Relaxed structures from a DFT study of Os on Ir's site at the 1/2⟨110⟩ 60° dislocation in Ir (Fm-3m)

They can include metastable forms and reference structures, such as a clean host or a free molecule. Learned potentials proposed many of the starting structures, and made any amorphous part.

The defect in the dipole's cell (Ir629Os), relaxed in PBEsol with the first 420 atoms held:
630
Lattice="41.2196 0 -0.6772 1.2199 26.5685 0.7014 0 0 8.1259" pbc="T T T"
Ir 34.02 0.874 -0.262
Ir 29.19 1.041 -0.292
Ir 24.336 1.26 -0.314
Ir 38.848 0.854 -0.192
Ir 35.643 3.057 -0.193
Ir 30.854 3.17 -0.224
Ir 26.027 3.374 -0.24
Ir 32.51 5.323 -0.163
Ir 27.737 5.492 -0.171
Ir 22.82 5.698 -0.175
Ir 40.429 3.069 -0.131
Ir 37.247 5.254 -0.142
Ir 24.94 7.872 -0.109
Ir 20.484 8.04 -0.073
Ir 16.011 7.983 0.024
Ir 21.998 10.23 -0.01
Ir 17.475 10.246 0.074
Ir 19.005 12.484 0.07
Ir 15.953 14.682 0.139
Ir 20.551 14.695 0.09
Ir 22.118 16.889 0.12
Ir 12.946 10.178 0.213
Ir 14.444 12.432 0.158
Ir 11.351 14.57 0.23
Ir 11.497 7.925 0.259
Ir 9.859 12.287 0.304
Ir 23.893 25.694 0.313
Ir 8.376 9.992 0.387
Ir 5.27 12.09 0.448
Ir 6.76 14.384 0.36
Ir 3.665 16.476 0.445
Ir 2.274 7.549 0.544
Ir 6.922 7.704 0.468
Ir 3.773 9.811 0.503
Ir 2.463 0.949 0.604
Ir 3.997 3.19 0.607
Ir 0.762 5.301 0.563
Ir 5.506 5.436 0.586
Ir 7.292 1.122 0.678
Ir 8.803 3.365 0.669
Ir 10.305 5.602 0.677
Ir 12.145 1.304 0.775
Ir 17.028 1.386 0.948
Ir 13.699 3.519 0.879
Ir 21.9 1.357 1.022
Ir 18.641 3.585 1.041
Ir 36.431 0.846 1.119
Ir 31.609 0.943 1.074
Ir 26.766 1.15 1.052
Ir 33.252 3.097 1.143
Ir 28.447 3.265 1.122
Ir 23.597 3.489 1.104
Ir 15.245 5.711 1.092
Ir 38.034 3.048 1.187
Ir 34.88 5.274 1.2
Ir 39.614 5.263 1.228
Ir 30.131 5.398 1.186
Ir 25.317 5.599 1.183
Ir 20.22 5.746 1.175
Ir 41.159 7.496 1.235
Ir 18.258 8.008 1.315
Ir 22.705 7.995 1.259
Ir 24.265 10.141 1.319
Ir 3.972 20.985 1.343
Ir 2.131 25.277 1.271
Ir 19.733 10.259 1.379
Ir 21.284 12.469 1.398
Ir 22.851 14.649 1.43
Ir 5.482 23.209 1.39
Ir 6.988 25.452 1.382
Ir 13.752 7.978 1.495
Ir 15.216 10.219 1.49
Ir 16.726 12.467 1.462
Ir 13.652 14.636 1.533
Ir 18.251 14.704 1.465
Ir 15.171 16.891 1.512
Ir 19.802 16.921 1.481
Ir 12.038 19.034 1.535
Ir 16.707 19.131 1.51
Ir 21.382 19.122 1.511
Ir 8.789 21.141 1.481
Ir 13.537 21.285 1.504
Ir 18.272 21.353 1.531
Ir 10.291 23.387 1.456
Ir 15.081 23.522 1.514
Ir 11.82 25.629 1.454
Ir 12.154 12.372 1.579
Ir 9.054 14.484 1.645
Ir 10.546 16.768 1.584
Ir 7.398 18.868 1.626
Ir 23.007 21.306 1.554
Ir 24.653 23.467 1.613
Ir 19.867 23.557 1.579
Ir 16.652 25.742 1.564
Ir 21.483 25.749 1.647
Ir 9.222 7.81 1.74
Ir 10.664 10.097 1.656
Ir 7.565 12.187 1.735
Ir 5.95 16.577 1.71
Ir 26.309 25.604 1.682
Ir 6.079 9.893 1.807
Ir 4.466 14.286 1.794
Ir 40.907 25.24 1.843
Ir 0.049 0.886 1.904
Ir 1.602 3.119 1.934
Ir 3.131 5.362 1.928
Ir 4.603 7.618 1.871
Ir 1.461 9.747 1.895
Ir 2.972 12.011 1.86
Ir 4.875 1.031 1.997
Ir 6.399 3.274 1.99
Ir 7.892 5.521 1.958
Ir 9.719 1.218 2.072
Ir 11.224 3.461 2.081
Ir 14.583 1.353 2.225
Ir 19.468 1.397 2.347
Ir 16.165 3.555 2.34
Ir 12.782 5.647 2.277
Ir 34.02 0.874 2.447
Ir 29.19 1.041 2.416
Ir 24.336 1.26 2.395
Ir 21.138 3.581 2.435
Ir 38.848 0.854 2.517
Ir 35.643 3.057 2.515
Ir 30.854 3.17 2.485
Ir 26.027 3.374 2.469
Ir 32.51 5.323 2.546
Ir 27.737 5.492 2.538
Ir 17.706 5.741 2.507
Ir 22.82 5.698 2.534
Ir 40.429 3.069 2.577
Ir 37.247 5.254 2.567
Ir 24.94 7.872 2.6
Ir 20.484 8.04 2.636
Ir 16.011 7.983 2.732
Ir 21.998 10.23 2.698
Ir 3.046 23.114 2.665
Ir 4.559 25.355 2.693
Ir 17.475 10.246 2.783
Ir 19.005 12.484 2.778
Ir 15.953 14.682 2.848
Ir 20.551 14.695 2.799
Ir 17.486 16.921 2.847
Ir 22.118 16.889 2.828
Ir 6.395 21.055 2.807
Ir 11.166 21.22 2.848
Ir 7.888 23.301 2.78
Ir 12.688 23.464 2.837
Ir 9.407 25.544 2.772
Ir 12.946 10.178 2.922
Ir 14.444 12.432 2.867
Ir 11.351 14.57 2.938
Ir 12.857 16.839 2.896
Ir 9.711 18.96 2.923
Ir 14.371 19.093 2.871
Ir 19.045 19.142 2.863
Ir 15.905 21.333 2.87
Ir 20.639 21.343 2.898
Ir 17.475 23.554 2.904
Ir 14.233 25.7 2.857
Ir 11.497 7.925 2.968
Ir 9.859 12.287 3.013
Ir 8.244 16.68 2.993
Ir 22.258 23.529 2.953
Ir 23.893 25.694 3.022
Ir 19.07 25.762 2.969
Ir 8.376 9.992 3.096
Ir 6.76 14.384 3.069
Ir 5.106 18.754 3.079
Ir 6.922 7.704 3.177
Ir 3.773 9.811 3.212
Ir 5.27 12.09 3.156
Ir 3.665 16.476 3.154
Ir 2.463 0.949 3.312
Ir 3.997 3.19 3.316
Ir 0.762 5.301 3.272
Ir 5.506 5.436 3.295
Ir 2.274 7.549 3.253
Ir 7.292 1.122 3.386
Ir 8.803 3.365 3.377
Ir 10.305 5.602 3.386
Ir 12.145 1.304 3.484
Ir 13.699 3.519 3.587
Ir 17.028 1.386 3.657
Ir 21.9 1.357 3.731
Ir 18.641 3.585 3.749
Ir 36.431 0.846 3.828
Ir 31.609 0.943 3.783
Ir 26.766 1.15 3.761
Ir 28.447 3.265 3.831
Ir 23.597 3.489 3.813
Ir 15.245 5.711 3.801
Ir 38.034 3.048 3.895
Ir 33.252 3.097 3.852
Ir 34.88 5.274 3.908
Ir 39.614 5.263 3.937
Ir 30.131 5.398 3.894
Ir 25.317 5.599 3.892
Ir 20.22 5.746 3.883
Ir 41.159 7.496 3.944
Ir 18.258 8.008 4.023
Ir 22.705 7.995 3.968
Ir 24.265 10.141 4.028
Ir 2.131 25.277 3.98
Ir 19.733 10.259 4.088
Ir 21.284 12.469 4.106
Ir 22.851 14.649 4.139
Ir 3.972 20.985 4.051
Ir 5.482 23.209 4.098
Ir 6.988 25.452 4.091
Ir 13.752 7.978 4.203
Ir 15.216 10.219 4.199
Ir 16.726 12.467 4.17
Ir 13.652 14.636 4.241
Ir 18.251 14.704 4.174
Ir 15.171 16.891 4.221
Ir 19.802 16.921 4.19
Ir 12.038 19.034 4.244
Ir 16.707 19.132 4.218
Ir 21.382 19.122 4.219
Ir 8.789 21.141 4.19
Ir 13.537 21.285 4.213
Ir 18.272 21.353 4.239
Ir 10.291 23.387 4.164
Ir 15.081 23.522 4.222
Ir 11.82 25.629 4.163
Ir 12.154 12.372 4.288
Ir 10.546 16.768 4.292
Ir 7.398 18.868 4.335
Ir 23.007 21.306 4.263
Ir 24.653 23.467 4.322
Ir 19.867 23.557 4.287
Ir 16.652 25.742 4.273
Ir 9.222 7.81 4.449
Ir 10.664 10.097 4.365
Ir 7.565 12.187 4.444
Ir 9.054 14.484 4.353
Ir 5.95 16.577 4.419
Ir 26.309 25.604 4.39
Ir 21.483 25.749 4.355
Ir 6.079 9.893 4.516
Ir 4.466 14.286 4.503
Ir 0.049 0.886 4.613
Ir 1.602 3.119 4.642
Ir 3.131 5.362 4.637
Ir 4.603 7.618 4.579
Ir 1.461 9.747 4.604
Ir 2.972 12.011 4.569
Ir 40.907 25.24 4.552
Ir 4.875 1.031 4.705
Ir 6.399 3.274 4.699
Ir 7.892 5.521 4.667
Ir 9.719 1.218 4.78
Ir 11.224 3.461 4.79
Ir 14.583 1.353 4.933
Ir 16.165 3.555 5.048
Ir 12.782 5.647 4.985
Ir 29.19 1.041 5.125
Ir 24.336 1.26 5.103
Ir 19.468 1.397 5.056
Ir 21.138 3.581 5.144
Ir 34.02 0.874 5.156
Ir 38.848 0.854 5.226
Ir 35.643 3.057 5.224
Ir 30.854 3.17 5.194
Ir 26.027 3.374 5.178
Ir 27.737 5.492 5.246
Ir 17.706 5.741 5.216
Ir 22.82 5.698 5.243
Ir 40.429 3.069 5.286
Ir 32.51 5.323 5.254
Ir 37.247 5.254 5.275
Ir 24.94 7.872 5.308
Ir 20.484 8.04 5.344
Ir 16.011 7.983 5.441
Ir 21.998 10.23 5.407
Ir 3.046 23.114 5.374
Ir 4.559 25.355 5.402
Ir 17.475 10.246 5.492
Ir 19.005 12.484 5.487
Ir 20.551 14.695 5.508
Ir 22.118 16.889 5.537
Ir 6.395 21.055 5.516
Ir 7.888 23.301 5.489
Ir 12.688 23.464 5.546
Ir 9.407 25.544 5.481
Ir 12.946 10.178 5.63
Ir 14.444 12.432 5.576
Ir 11.351 14.57 5.647
Ir 15.953 14.682 5.556
Ir 12.857 16.839 5.605
Ir 17.486 16.921 5.556
Ir 9.711 18.96 5.631
Ir 14.371 19.093 5.58
Ir 19.045 19.142 5.572
Ir 11.166 21.22 5.557
Ir 15.905 21.333 5.579
Ir 20.639 21.343 5.607
Ir 17.475 23.554 5.613
Ir 14.233 25.7 5.565
Ir 11.497 7.925 5.676
Ir 9.859 12.287 5.722
Ir 8.244 16.68 5.702
Ir 22.258 23.529 5.662
Ir 23.893 25.694 5.73
Ir 19.07 25.762 5.678
Ir 8.376 9.992 5.804
Ir 6.76 14.384 5.778
Ir 5.106 18.754 5.788
Ir 6.922 7.704 5.885
Ir 3.773 9.811 5.921
Ir 5.27 12.09 5.865
Ir 3.665 16.476 5.862
Ir 2.463 0.949 6.021
Ir 3.997 3.19 6.024
Ir 0.762 5.301 5.981
Ir 5.506 5.436 6.003
Ir 2.274 7.549 5.961
Ir 7.292 1.122 6.095
Ir 8.803 3.365 6.086
Ir 10.305 5.602 6.094
Ir 12.145 1.304 6.192
Ir 13.699 3.519 6.296
Ir 17.028 1.386 6.366
Ir 21.9 1.357 6.439
Ir 36.431 0.846 6.537
Ir 31.609 0.943 6.492
Ir 26.766 1.15 6.47
Ir 28.447 3.265 6.539
Ir 23.597 3.489 6.521
Ir 18.641 3.585 6.458
Ir 15.245 5.711 6.509
Ir 38.034 3.048 6.604
Ir 33.252 3.097 6.561
Ir 34.88 5.274 6.617
Ir 39.614 5.263 6.645
Ir 30.131 5.398 6.603
Ir 25.317 5.599 6.6
Ir 20.22 5.746 6.592
Ir 41.159 7.496 6.652
Ir 18.258 8.008 6.732
Ir 22.705 7.995 6.677
Ir 24.265 10.141 6.737
Ir 2.131 25.277 6.689
Ir 19.733 10.259 6.796
Ir 21.284 12.469 6.815
Ir 22.851 14.649 6.848
Ir 3.972 20.985 6.76
Ir 5.482 23.209 6.807
Ir 6.988 25.452 6.799
Ir 13.752 7.978 6.912
Ir 15.216 10.219 6.908
Ir 16.726 12.467 6.879
Ir 18.251 14.704 6.882
Ir 15.171 16.891 6.929
Ir 19.802 16.921 6.899
Ir 16.707 19.132 6.927
Ir 21.382 19.122 6.928
Ir 8.789 21.141 6.899
Ir 13.537 21.285 6.922
Ir 18.272 21.353 6.948
Ir 10.291 23.387 6.873
Ir 15.081 23.522 6.931
Ir 11.82 25.629 6.871
Ir 12.154 12.372 6.997
Ir 13.652 14.636 6.95
Ir 10.546 16.768 7.001
Ir 7.398 18.868 7.043
Ir 12.038 19.034 6.952
Ir 23.007 21.306 6.971
Ir 24.653 23.467 7.03
Ir 19.867 23.557 6.996
Ir 16.652 25.742 6.982
Ir 10.664 10.097 7.074
Ir 9.054 14.484 7.062
Ir 5.95 16.577 7.128
Ir 26.309 25.604 7.099
Ir 21.483 25.749 7.064
Ir 9.222 7.81 7.158
Ir 6.079 9.893 7.224
Ir 7.565 12.187 7.153
Ir 4.466 14.286 7.211
Ir 0.049 0.886 7.322
Ir 3.131 5.362 7.346
Ir 4.603 7.618 7.288
Ir 1.461 9.747 7.313
Ir 2.972 12.011 7.277
Ir 40.907 25.24 7.261
Ir 4.875 1.031 7.414
Ir 1.602 3.119 7.351
Ir 6.399 3.274 7.407
Ir 7.892 5.521 7.376
Ir 9.719 1.218 7.489
Ir 11.224 3.461 7.498
Ir 14.583 1.353 7.642
Ir 12.782 5.647 7.694
Ir 19.468 1.397 7.765
Ir 16.165 3.555 7.757
Ir 21.138 3.581 7.852
Ir 17.706 5.741 7.925
Ir 3.046 23.114 8.083
Ir 4.559 25.355 8.11
Ir 6.395 21.055 8.225
Ir 7.888 23.301 8.198
Ir 9.407 25.544 8.19
Ir 12.857 16.839 8.313
Ir 17.486 16.921 8.265
Ir 9.711 18.96 8.34
Ir 14.371 19.093 8.289
Ir 19.045 19.142 8.28
Ir 11.166 21.22 8.266
Ir 15.905 21.333 8.287
Ir 20.639 21.343 8.316
Ir 12.688 23.464 8.254
Ir 17.475 23.554 8.321
Ir 14.233 25.7 8.274
Ir 8.244 16.68 8.411
Ir 22.258 23.529 8.371
Ir 19.07 25.762 8.387
Ir 5.106 18.754 8.497
Ir 34.148 7.5 -0.118
Ir 38.821 7.468 -0.115
Ir 29.502 7.641 -0.12
Ir 35.734 9.694 -0.084
Ir 40.366 9.702 -0.11
Ir 31.115 9.81 -0.073
Ir 26.536 10.019 -0.053
Ir 37.291 11.903 -0.063
Ir 38.823 14.133 -0.053
Ir 40.342 16.378 -0.073
Ir 41.805 18.627 -0.055
Ir 32.694 11.988 -0.031
Ir 28.117 12.183 -0.007
Ir 23.564 12.403 0.025
Ir 34.261 14.175 0.014
Ir 29.709 14.35 0.038
Ir 35.816 16.357 0.038
Ir 25.145 14.57 0.064
Ir 31.294 16.508 0.087
Ir 26.727 16.74 0.108
Ir 32.861 18.639 0.143
Ir 37.312 18.581 0.09
Ir 28.341 18.901 0.156
Ir 23.714 19.074 0.159
Ir 35.21 20.874 0.216
Ir 30.179 21.047 0.21
Ir 25.382 21.24 0.206
Ir 40.237 20.882 0.269
Ir 36.829 23.016 0.336
Ir 31.898 23.158 0.286
Ir 27.056 23.379 0.269
Ir 28.732 25.497 0.338
Ir 38.462 25.213 0.425
Ir 33.594 25.282 0.364
Ir 2.172 14.211 0.517
Ir 41.779 23.073 0.463
Ir 0.671 11.952 0.553
Ir 36.484 7.469 1.239
Ir 31.819 7.558 1.235
Ir 27.207 7.747 1.238
Ir 33.421 9.74 1.276
Ir 38.051 9.682 1.26
Ir 28.818 9.904 1.289
Ir 34.991 11.928 1.309
Ir 39.59 11.913 1.266
Ir 30.398 12.067 1.334
Ir 36.548 14.121 1.335
Ir 41.104 14.159 1.255
Ir 38.085 16.353 1.338
Ir 25.841 12.299 1.363
Ir 31.988 14.251 1.377
Ir 27.431 14.466 1.406
Os 33.561 16.411 1.414
Ir 39.549 18.618 1.397
Ir 29.014 16.632 1.451
Ir 24.427 16.827 1.468
Ir 35.094 18.566 1.473
Ir 30.617 18.787 1.506
Ir 26.036 19 1.513
Ir 32.642 20.937 1.567
Ir 37.765 20.858 1.583
Ir 27.77 21.151 1.564
Ir 29.471 23.273 1.63
Ir 39.315 23.039 1.737
Ir 34.34 23.052 1.656
Ir 36.026 25.219 1.743
Ir 31.159 25.387 1.702
Ir 1.386 16.41 1.887
Ir 2.84 18.653 1.851
Ir 1.477 20.936 2.419
Ir 34.148 7.5 2.59
Ir 38.821 7.468 2.594
Ir 29.502 7.64 2.589
Ir 35.734 9.695 2.623
Ir 40.367 9.702 2.598
Ir 31.115 9.81 2.636
Ir 37.291 11.903 2.646
Ir 40.341 16.377 2.634
Ir 26.536 10.019 2.656
Ir 32.694 11.988 2.676
Ir 28.117 12.182 2.702
Ir 23.564 12.403 2.733
Ir 38.823 14.133 2.657
Ir 34.262 14.171 2.709
Ir 29.708 14.35 2.746
Ir 35.819 16.352 2.733
Ir 41.806 18.627 2.652
Ir 25.145 14.57 2.772
Ir 31.295 16.505 2.781
Ir 26.727 16.74 2.815
Ir 32.862 18.635 2.838
Ir 37.311 18.579 2.801
Ir 28.341 18.901 2.865
Ir 23.714 19.074 2.867
Ir 35.214 20.873 2.923
Ir 30.179 21.047 2.919
Ir 25.382 21.24 2.915
Ir 40.238 20.882 2.977
Ir 36.829 23.016 3.045
Ir 31.897 23.159 2.992
Ir 27.056 23.379 2.977
Ir 28.732 25.497 3.047
Ir 38.462 25.213 3.134
Ir 33.594 25.283 3.072
Ir 2.172 14.211 3.225
Ir 41.779 23.073 3.172
Ir 0.671 11.952 3.262
Ir 36.483 7.47 3.948
Ir 31.818 7.558 3.943
Ir 27.206 7.745 3.947
Ir 33.42 9.738 3.985
Ir 38.051 9.683 3.968
Ir 28.818 9.905 3.998
Ir 34.993 11.922 4.02
Ir 39.591 11.913 3.974
Ir 30.401 12.073 4.042
Ir 36.544 14.124 4.045
Ir 41.104 14.159 3.964
Ir 25.841 12.299 4.072
Ir 31.985 14.237 4.088
Ir 27.431 14.466 4.114
Ir 33.559 16.401 4.102
Ir 38.087 16.354 4.051
Ir 39.55 18.619 4.106
Ir 29.01 16.633 4.163
Ir 24.428 16.827 4.178
Ir 35.086 18.577 4.188
Ir 30.621 18.783 4.214
Ir 26.036 19 4.222
Ir 32.641 20.945 4.279
Ir 37.766 20.858 4.292
Ir 27.77 21.152 4.272
Ir 29.471 23.273 4.339
Ir 39.315 23.04 4.446
Ir 34.341 23.056 4.365
Ir 31.159 25.386 4.412
Ir 36.027 25.219 4.452
Ir 1.385 16.41 4.597
Ir 2.84 18.653 4.56
Ir 1.477 20.936 5.127
Ir 34.147 7.5 5.299
Ir 38.822 7.468 5.302
Ir 29.502 7.64 5.298
Ir 35.735 9.691 5.332
Ir 40.366 9.702 5.307
Ir 31.114 9.809 5.345
Ir 40.343 16.377 5.343
Ir 26.536 10.019 5.365
Ir 37.292 11.902 5.354
Ir 32.693 11.985 5.386
Ir 28.118 12.182 5.411
Ir 23.564 12.403 5.442
Ir 38.823 14.13 5.365
Ir 34.264 14.16 5.424
Ir 35.818 16.353 5.448
Ir 41.807 18.628 5.361
Ir 29.71 14.353 5.455
Ir 25.145 14.57 5.481
Ir 31.293 16.509 5.497
Ir 26.726 16.74 5.525
Ir 37.31 18.577 5.508
Ir 32.862 18.647 5.553
Ir 28.342 18.903 5.574
Ir 23.714 19.074 5.576
Ir 35.213 20.878 5.633
Ir 30.179 21.047 5.627
Ir 25.382 21.24 5.623
Ir 40.238 20.882 5.686
Ir 31.898 23.16 5.702
Ir 27.056 23.379 5.686
Ir 36.829 23.016 5.754
Ir 38.462 25.213 5.843
Ir 33.594 25.283 5.78
Ir 28.731 25.497 5.755
Ir 2.172 14.21 5.934
Ir 41.779 23.074 5.88
Ir 0.671 11.952 5.971
Ir 36.483 7.47 6.655
Ir 31.818 7.557 6.652
Ir 27.206 7.745 6.655
Ir 33.421 9.738 6.694
Ir 38.051 9.683 6.677
Ir 28.818 9.905 6.707
Ir 34.993 11.92 6.723
Ir 39.591 11.913 6.683
Ir 41.103 14.159 6.673
Ir 30.401 12.074 6.753
Ir 25.841 12.299 6.78
Ir 36.543 14.125 6.753
Ir 31.985 14.239 6.791
Ir 27.431 14.466 6.823
Ir 38.087 16.353 6.752
Ir 39.549 18.619 6.814
Ir 33.555 16.408 6.852
Ir 29.01 16.632 6.864
Ir 24.428 16.827 6.885
Ir 35.088 18.578 6.888
Ir 30.62 18.783 6.921
Ir 26.036 19 6.93
Ir 32.641 20.943 6.98
Ir 37.766 20.859 7
Ir 27.771 21.151 6.981
Ir 29.471 23.273 7.048
Ir 34.341 23.056 7.074
Ir 31.16 25.385 7.119
Ir 39.315 23.04 7.155
Ir 36.027 25.219 7.161
Ir 1.385 16.41 7.304
Ir 2.84 18.653 7.269
Ir 1.476 20.936 7.836
